Relaxed structures: NiAs on ZnS(110)

The contact is strained to fit the semiconductor's face, in one or more orientations, and the learned potential PET-MAD chose the terminations. DFT then relaxed each cell, with the semiconductor's middle held.

A periodic cell with two interfaces (As54Ni58S65Zn64), relaxed in r2SCAN:
241
Lattice="3.8099 5.388 0 -11.4297 10.776 0 4.9719 -1.854 41.1779" pbc="T T T"
Zn -1.905 2.694 0
Zn 1.905 2.694 0
S -3.81 4.041 0
S 0 4.041 0
Zn -5.715 8.082 0
Zn -1.905 8.082 0
S -7.62 9.429 0
S -3.81 9.429 0
Zn -5.715 13.47 0
S -7.62 14.817 0
Zn -3.81 5.388 1.905
Zn 0 5.388 1.905
Zn 3.81 5.388 1.905
S -5.715 6.735 1.905
S -1.905 6.735 1.905
S 1.905 6.735 1.905
Zn -7.62 10.776 1.905
Zn -3.81 10.776 1.905
S -9.525 12.123 1.905
S -5.715 12.123 1.905
Zn -1.905 2.694 3.81
Zn 1.905 2.694 3.81
S -3.81 4.041 3.81
S 0 4.041 3.81
Zn -5.715 8.082 3.81
Zn -1.905 8.082 3.81
S -7.62 9.429 3.81
S -3.81 9.429 3.81
Zn -5.715 13.47 3.81
S -7.62 14.817 3.81
Zn -3.796 5.394 5.7
Zn 0.013 5.385 5.735
Zn 3.812 5.396 5.702
S -5.716 6.72 5.694
S -1.893 6.739 5.719
S 1.913 6.751 5.738
Zn -7.633 10.781 5.704
Zn -3.819 10.769 5.714
S -9.529 12.138 5.727
S -5.721 12.117 5.717
Zn -1.884 2.721 7.647
Zn 1.897 2.709 7.643
S 3.811 4.04 7.593
Zn -5.726 8.082 7.569
Zn -1.885 8.089 7.625
S -7.634 9.421 7.592
S -3.81 9.416 7.617
S 0.014 9.44 7.597
Zn -5.722 13.453 7.632
S 0.016 4.082 7.681
S 1.879 1.367 9.548
Zn -3.74 5.422 9.474
Zn 3.799 5.428 9.454
S -5.711 6.681 9.457
S -1.857 6.753 9.537
Zn -7.685 10.761 9.504
Zn -3.828 10.776 9.521
S -5.743 12.078 9.538
Zn 0.048 5.405 9.635
S 1.929 6.794 9.588
Zn -5.766 8.355 10.976
S 3.731 4.026 11.273
S 0.021 9.462 11.338
Zn -5.751 13.606 11.282
Zn -1.786 2.865 11.383
S -7.666 9.449 11.383
S -3.777 9.362 11.376
Zn 1.862 2.624 11.54
Zn -1.817 8.006 11.515
S 0.087 4.181 11.617
Ni -2.763 4.548 13.221
Ni 4.059 4.805 13.299
Ni -4.604 9.766 13.362
As -1.748 6.633 13.608
As 1.619 1.329 13.713
As -6.247 13.55 14.034
As -1.517 2.623 14.094
Ni -0.328 4.774 14.072
As 1.998 4.637 14.322
As -6.755 9.989 14.316
As -4.07 7.793 14.428
As -3.613 11.538 14.433
As -0.75 9.701 14.598
Ni -9.024 10.179 14.602
Ni -7.584 12.091 15.312
Ni 0.695 2.742 15.37
Ni 1.159 6.454 15.504
Ni -4.322 13.477 15.535
Ni -2.411 4.309 15.611
Ni 3.935 4.253 15.636
Ni -5.383 6.218 15.626
Ni -1.95 7.93 15.604
Ni -4.801 9.827 15.724
As -0.233 4.579 16.595
As 3.207 6.305 16.667
As -5.697 11.787 16.704
As 2.694 2.709 16.825
As -3.216 6.278 16.82
As 0.152 8.105 16.827
As -6.135 8.164 16.855
As -9.138 9.919 16.884
As -2.746 9.908 16.889
Ni 0.579 2.623 17.946
Ni 0.992 6.151 17.994
Ni -7.886 11.625 18.007
Ni -2.392 4.405 18.05
Ni 3.973 4.462 18.076
Ni -5.292 6.264 18.101
Ni -1.9 8.028 18.088
Ni -4.915 9.888 18.118
Ni -4.498 13.41 18.066
As 1.856 4.343 19.227
As 2.32 7.918 19.202
As 1.426 0.792 19.339
As -1.068 6.127 19.301
As -4.034 7.969 19.33
As -7.02 9.77 19.253
As -0.65 9.752 19.313
As -3.613 11.568 19.335
As -6.601 13.346 19.318
Ni 3.558 0.822 20.542
Ni 0.595 2.712 20.516
Ni -2.287 4.401 20.524
Ni 3.926 4.443 20.549
Ni 1.085 6.218 20.519
Ni -1.909 8.025 20.545
Ni -4.465 13.503 20.547
Ni -4.901 9.869 20.556
Ni -1.511 11.612 20.562
As -3.154 6.3 21.75
As 0.246 8.122 21.73
As 2.731 2.744 21.757
As -0.198 4.544 21.839
As 3.165 6.362 21.786
As -6.168 8.143 21.75
As -2.779 9.892 21.832
As -5.741 11.751 21.794
As 6.123 4.581 21.859
Ni 0.648 2.591 23.043
Ni -2.248 4.438 23.047
Ni 4.072 4.513 23.041
Ni -1.831 7.926 22.992
Ni -4.9 9.796 23.029
Ni -1.486 11.7 23.003
Ni -4.51 13.428 23.037
Ni 3.601 1.002 23.081
Ni 1.03 6.354 23.058
As -0.641 9.743 24.04
As 1.868 4.399 24.088
As -3.975 7.919 24.216
As -6.982 9.804 24.17
As -3.551 11.598 24.265
As -1.123 6.136 24.441
As 2.288 7.962 24.431
As 1.422 0.803 24.468
As 4.855 2.601 24.451
Ni -1.927 8.261 25.398
Ni 0.654 2.907 25.483
Ni -2.638 4.433 25.523
Ni 3.781 4.455 25.485
Ni -4.612 9.874 25.519
Ni -1.373 11.423 25.483
Ni -4.377 13.604 25.505
Ni 3.569 0.708 25.554
Ni 0.987 5.981 25.574
As -5.973 8.134 26.417
As 2.723 2.685 26.701
As 0.048 7.987 26.658
As -5.388 11.773 26.656
As -2.724 9.865 26.941
As 3.277 5.937 27.198
As -0.1 4.516 27.276
As -3.393 5.91 27.255
As 2.843 -0.736 27.418
Ni 0.733 2.469 27.822
Ni 4.409 3.934 27.817
Ni -2.047 7.819 27.75
Ni 4.093 1.203 27.854
Ni 1.53 9.296 27.909
Ni -1.816 11.78 27.876
Ni -3.868 13.337 27.893
Ni 1.104 6.391 28.005
S 4.813 2.493 29.49
S 1.277 7.908 29.691
S -2.777 12.677 29.669
Zn 2.969 6.232 29.847
Zn -0.627 6.359 29.776
Zn -4.383 6.34 29.946
S -2.511 7.659 29.893
Zn 3.022 0.938 29.99
S 1.071 2.13 29.953
Zn -6.341 8.85 31.543
S -4.607 10.31 31.495
S 3.092 -0.62 31.637
Zn 4.924 3.518 31.619
S 3.018 4.871 31.695
S -0.695 4.976 31.656
Zn -2.711 9.106 31.715
S -0.712 10.315 31.733
Zn 1.12 3.56 31.75
Zn 1.205 9.048 31.779
Zn -4.576 11.512 33.434
Zn 3.08 0.778 33.54
S 4.958 2.157 33.506
S -2.689 12.937 33.512
S 1.178 2.155 33.593
Zn 3.075 6.228 33.589
Zn -0.75 6.309 33.58
S -2.643 7.639 33.571
S 1.193 7.606 33.577
Zn -0.741 11.693 33.618
Zn 4.976 3.497 35.429
S -0.727 4.901 35.45
Zn -6.458 8.893 35.424
Zn 1.168 3.532 35.472
S 3.075 4.867 35.473
S 6.872 4.86 35.464
Zn -2.667 8.955 35.484
Zn 1.17 8.953 35.489
S -4.576 10.28 35.45
S -0.74 10.282 35.476
Zn 3.067 0.84 37.368
S 1.162 2.187 37.368
S 4.972 2.187 37.368
Zn -0.743 6.228 37.368
Zn 3.067 6.228 37.368
S -2.648 7.575 37.368
S 1.162 7.575 37.368
Zn -4.553 11.616 37.368
Zn -0.743 11.616 37.368
S -2.648 12.963 37.368
Zn 1.162 3.534 39.273
Zn 4.972 3.534 39.273
S -0.743 4.881 39.273
S 3.067 4.881 39.273
S 6.877 4.881 39.273
Zn -6.458 8.922 39.273
Zn -2.648 8.922 39.273
Zn 1.162 8.922 39.273
S -4.553 10.269 39.273
S -0.743 10.269 39.273

A periodic cell with two interfaces (As63Ni55S65Zn65), relaxed in r2SCAN:
248
Lattice="-7.6198 5.388 0 -3.8099 -10.776 0 0.4456 -0.7127 42.2967" pbc="T T T"
Zn -5.715 -8.082 0
S -7.62 -6.735 0
S -3.81 -6.735 0
Zn -9.525 -2.694 0
Zn -5.715 -2.694 0
Zn -1.905 -2.694 0
S -7.62 -1.347 0
S -3.81 -1.347 0
Zn -5.715 2.694 0
S -7.62 4.041 0
Zn -3.81 -10.776 1.905
S -5.715 -9.429 1.905
Zn -7.62 -5.388 1.905
Zn -3.81 -5.388 1.905
S -9.525 -4.041 1.905
S -5.715 -4.041 1.905
S -1.905 -4.041 1.905
Zn -7.62 0 1.905
Zn -3.81 0 1.905
S -5.715 1.347 1.905
Zn -5.715 -8.082 3.81
S -7.62 -6.735 3.81
S -3.81 -6.735 3.81
Zn -9.525 -2.694 3.81
Zn -5.715 -2.694 3.81
Zn -1.905 -2.694 3.81
S -7.62 -1.347 3.81
S -3.81 -1.347 3.81
Zn -5.715 2.694 3.81
S -7.62 4.041 3.81
Zn -3.81 -10.746 5.672
S -5.716 -9.416 5.705
Zn -7.622 -5.385 5.721
Zn -3.805 -5.398 5.732
S -1.905 -4.055 5.717
S -9.518 -4.026 5.721
S -5.714 -4.047 5.731
Zn -7.614 -0.009 5.728
Zn -3.806 0.001 5.7
S -5.709 1.34 5.709
S -7.633 4.006 7.496
Zn -5.701 -8.04 7.592
S -7.619 -6.737 7.628
Zn -9.48 -2.699 7.645
Zn -1.931 -2.708 7.629
S -3.829 -1.356 7.579
Zn -5.724 2.698 7.604
S -3.775 -6.735 7.662
Zn -5.714 -2.722 7.659
S -7.598 -1.33 7.662
Zn -3.809 -10.776 9.327
S -5.705 -9.454 9.413
Zn -3.858 0.061 9.429
S -9.453 -4.125 9.498
Zn -7.642 0.077 9.543
S -5.753 1.419 9.548
Zn -7.548 -5.48 9.6
Zn -3.79 -5.412 9.601
S -5.703 -4.084 9.591
S -1.944 -4.018 9.578
S -7.704 4.223 11.238
Zn -1.977 -2.42 11.295
S -3.905 -1.197 11.3
Zn -5.834 2.929 11.338
S -7.437 -7.029 11.449
Zn -9.404 -2.883 11.447
Zn -5.688 -2.604 11.393
S -7.654 -1.32 11.421
Zn -5.503 -8.518 11.517
S -3.73 -6.928 11.454
As -4.898 -9.914 13.637
As -9.126 -3.995 13.672
As -5.637 -3.389 13.741
As -3.57 -6.402 13.831
As -2.193 -2.855 13.765
As -7.741 -0.529 13.792
As -4.332 0.217 13.778
As -6.403 3.082 13.838
As -6.99 -6.85 13.872
Ni -5.09 -7.86 14.847
Ni -10.593 -5.484 14.773
Ni -7.22 -4.752 14.813
Ni -3.761 -4.27 14.798
Ni -9.295 -1.942 14.841
Ni -2.439 -0.714 14.837
Ni -7.965 1.632 14.835
Ni -5.821 -1.313 14.866
Ni -4.519 2.364 14.968
As -3.184 -8.766 16.041
As -3.95 -2.166 16.041
As -0.582 -1.617 16.025
As -6.034 0.828 16.036
As -8.684 -6.314 16.119
As -5.293 -5.704 16.125
As -1.87 -5.155 16.12
As -7.377 -2.723 16.09
As -2.683 1.386 16.078
Ni -10.552 -5.458 17.325
Ni -7.151 -4.831 17.341
Ni -3.753 -4.246 17.334
Ni -2.473 -0.671 17.349
Ni -7.958 1.748 17.345
Ni -5.006 -7.84 17.364
Ni -9.293 -1.88 17.357
Ni -5.849 -1.261 17.365
Ni -4.631 2.284 17.41
As -4.784 -9.98 18.6
As -6.914 -6.979 18.573
As -3.526 -6.38 18.606
As -9.033 -3.986 18.587
As -5.627 -3.4 18.601
As -2.233 -2.809 18.576
As -7.747 -0.413 18.575
As -4.355 0.177 18.621
As -6.479 3.19 18.616
Ni -5.043 -7.868 19.842
Ni -10.517 -5.453 19.83
Ni -7.155 -4.879 19.84
Ni -3.735 -4.271 19.84
Ni -9.246 -1.857 19.843
Ni -5.88 -1.293 19.841
Ni -2.479 -0.693 19.828
Ni -8.01 1.677 19.833
Ni -4.578 2.31 19.855
As -3.155 -8.734 21.083
As -8.652 -6.344 21.095
As -5.27 -5.748 21.064
As -1.879 -5.163 21.115
As -7.381 -2.76 21.089
As -3.981 -2.164 21.091
As -0.592 -1.56 21.067
As -6.113 0.82 21.066
As -2.722 1.434 21.106
Ni -5.011 -7.846 22.345
Ni -10.529 -5.476 22.333
Ni -7.13 -4.89 22.348
Ni -3.767 -4.312 22.342
Ni -9.273 -1.917 22.345
Ni -5.864 -1.292 22.339
Ni -2.462 -0.671 22.317
Ni -7.967 1.72 22.318
Ni -4.618 2.305 22.335
As -4.782 -9.983 23.578
As -6.912 -6.991 23.582
As -3.516 -6.416 23.619
As -9.007 -4.019 23.593
As -5.614 -3.43 23.593
As -2.247 -2.823 23.555
As -7.744 -0.445 23.557
As -4.364 0.181 23.552
As -6.485 3.18 23.592
Ni -5.075 -7.893 24.843
Ni -10.507 -5.467 24.835
Ni -3.736 -4.288 24.844
Ni -9.235 -1.891 24.83
Ni -5.863 -1.307 24.828
Ni -2.505 -0.688 24.782
Ni -8.002 1.633 24.773
Ni -4.575 2.315 24.814
Ni -7.122 -4.861 24.86
As -0.597 -1.578 25.985
As -3.143 -8.748 26.086
As -8.66 -6.349 26.097
As -5.24 -5.795 26.103
As -3.986 -2.249 26.095
As -6.096 0.766 26.061
As -2.759 1.369 26.11
As -1.803 -5.201 26.175
As -7.334 -2.801 26.182
Ni -2.488 -0.798 27.204
Ni -7.903 1.76 27.235
Ni -9.227 -1.959 27.338
Ni -5.069 -8.03 27.383
Ni -10.615 -5.402 27.373
Ni -7.133 -4.932 27.409
Ni -3.723 -4.369 27.373
Ni -5.819 -1.341 27.362
Ni -4.646 2.226 27.353
As -6.538 3.281 28.305
As -6.95 -7.075 28.387
As -3.529 -6.562 28.421
As -5.57 -3.488 28.436
As -2.176 -2.897 28.402
As -7.736 -0.403 28.402
As -9.014 -4.037 28.462
As -4.913 -10.103 28.57
As -4.568 0.242 28.686
Ni -2.673 -0.747 29.548
Zn -5.223 -8.987 30.841
S -7.126 -7.601 30.804
S -3.434 -7.463 30.843
Zn -5.132 1.64 30.799
S -7.01 3.119 30.834
Zn -9.069 -3.306 30.851
Zn -5.409 -3.165 30.911
Zn -1.485 -3.23 30.962
S -7.286 -1.887 30.953
S -3.419 -1.979 31.186
Zn -7.16 -6.113 32.67
Zn -3.403 -6.067 32.708
S -9.07 -4.779 32.681
S -5.302 -4.721 32.68
Zn -7.108 4.6 32.704
S -1.5 -4.724 32.752
S -1.394 0.575 32.817
Zn -7.217 -0.686 32.859
S -5.273 0.617 32.871
Zn -3.36 -0.648 33.031
S -7.149 -7.432 34.623
S -3.345 -7.424 34.633
Zn -9.086 -3.437 34.621
Zn -5.231 -8.776 34.668
Zn -5.297 -3.435 34.651
Zn -1.469 -3.411 34.681
S -7.191 -2.08 34.716
Zn -5.26 2.03 34.701
S -7.181 3.329 34.667
S -3.382 -2.1 34.804
Zn -7.175 -6.108 36.563
Zn -3.357 -6.109 36.568
S -9.083 -4.755 36.561
S -5.27 -4.767 36.574
S -1.453 -4.76 36.585
Zn -7.171 -0.714 36.592
Zn -3.368 -0.682 36.63
S -5.273 0.65 36.587
S -1.458 0.651 36.578
Zn -7.18 4.679 36.577
Zn -5.269 -8.795 38.487
S -7.174 -7.448 38.487
S -3.364 -7.448 38.487
Zn -9.079 -3.407 38.487
Zn -5.269 -3.407 38.487
Zn -1.459 -3.407 38.487
S -7.174 -2.06 38.487
S -3.364 -2.06 38.487
Zn -5.269 1.981 38.487
S -7.174 3.328 38.487
Zn -7.174 -6.101 40.392
Zn -3.364 -6.101 40.392
S -9.079 -4.754 40.392
S -5.269 -4.754 40.392
S -1.459 -4.754 40.392
Zn -7.174 -0.713 40.392
Zn -3.364 -0.713 40.392
S -5.269 0.634 40.392
S -1.459 0.634 40.392
Zn -7.174 4.675 40.392
